Relaxed structures from a DFT study of a free-standing 1.13 nm thick (112) film of NbAs (I41md); 10 atomic layers, unlike faces with the top one Nb-terminated

They can include metastable forms, forms that only their symmetry keeps from distorting, and reference structures, such as a clean host or a free molecule. Many lattices were held, and may come from another functional.

A film (10 As and 10 Nb atoms), relaxed in PBEsol:
20
Lattice="4.9062 0 0 0 6.3826 0 0 0 24.4" pbc="T T F"
As 3.73 0.343 7.457
As 2.402 3.534 7.457
Nb 4.874 2.62 8
Nb 1.258 5.812 8
As 1.217 1.27 9.77
As 0.01 4.461 9.77
Nb 3.671 0.365 10.116
Nb 2.461 3.556 10.116
As 3.685 2.203 12.036
As 2.448 5.394 12.036
Nb 1.229 1.3 12.365
Nb 4.904 4.492 12.365
As 1.265 3.137 14.183
As 4.868 6.328 14.183
Nb 3.705 2.254 14.706
Nb 2.428 5.445 14.706
Nb 0.036 0.023 16.65
Nb 1.191 3.214 16.65
As 2.454 0.92 16.716
As 3.678 4.112 16.716

A film (10 As and 10 Nb atoms), relaxed in r2SCAN:
20
Lattice="4.9062 0 0 0 6.3826 0 0 0 24.4" pbc="T T F"
As 3.755 0.345 7.389
As 2.378 3.536 7.389
Nb 4.87 2.623 7.961
Nb 1.263 5.814 7.961
As 1.212 1.273 9.749
As 0.014 4.465 9.749
Nb 3.668 0.364 10.082
Nb 2.465 3.555 10.082
As 3.678 2.205 12.032
As 2.454 5.396 12.032
Nb 1.222 1.299 12.367
Nb 0.004 4.491 12.367
As 1.256 3.136 14.212
As 4.877 6.327 14.212
Nb 3.696 2.247 14.733
Nb 2.437 5.438 14.733
Nb 0.032 0.027 16.688
Nb 1.194 3.218 16.688
As 2.451 0.916 16.786
As 3.682 4.108 16.786

A film (10 As and 10 Nb atoms, net moment 4 μB), relaxed in r2SCAN:
20
Lattice="4.9062 0 0 0 6.3826 0 0 0 24.4" pbc="T T F"
As 3.791 0.307 7.363
As 2.342 3.498 7.363
Nb 4.824 2.616 7.967
Nb 1.308 5.808 7.967
As 1.215 1.293 9.767
As 0.011 4.484 9.767
Nb 3.672 0.385 10.078
Nb 2.461 3.576 10.078
As 3.672 2.218 12.033
As 2.461 5.409 12.033
Nb 1.22 1.309 12.372
Nb 0.006 4.501 12.372
As 1.247 3.148 14.22
As 4.886 6.34 14.22
Nb 3.679 2.258 14.721
Nb 2.453 5.45 14.721
Nb 1.186 3.19 16.703
Nb 0.041 6.381 16.703
As 2.476 0.902 16.776
As 3.657 4.093 16.776
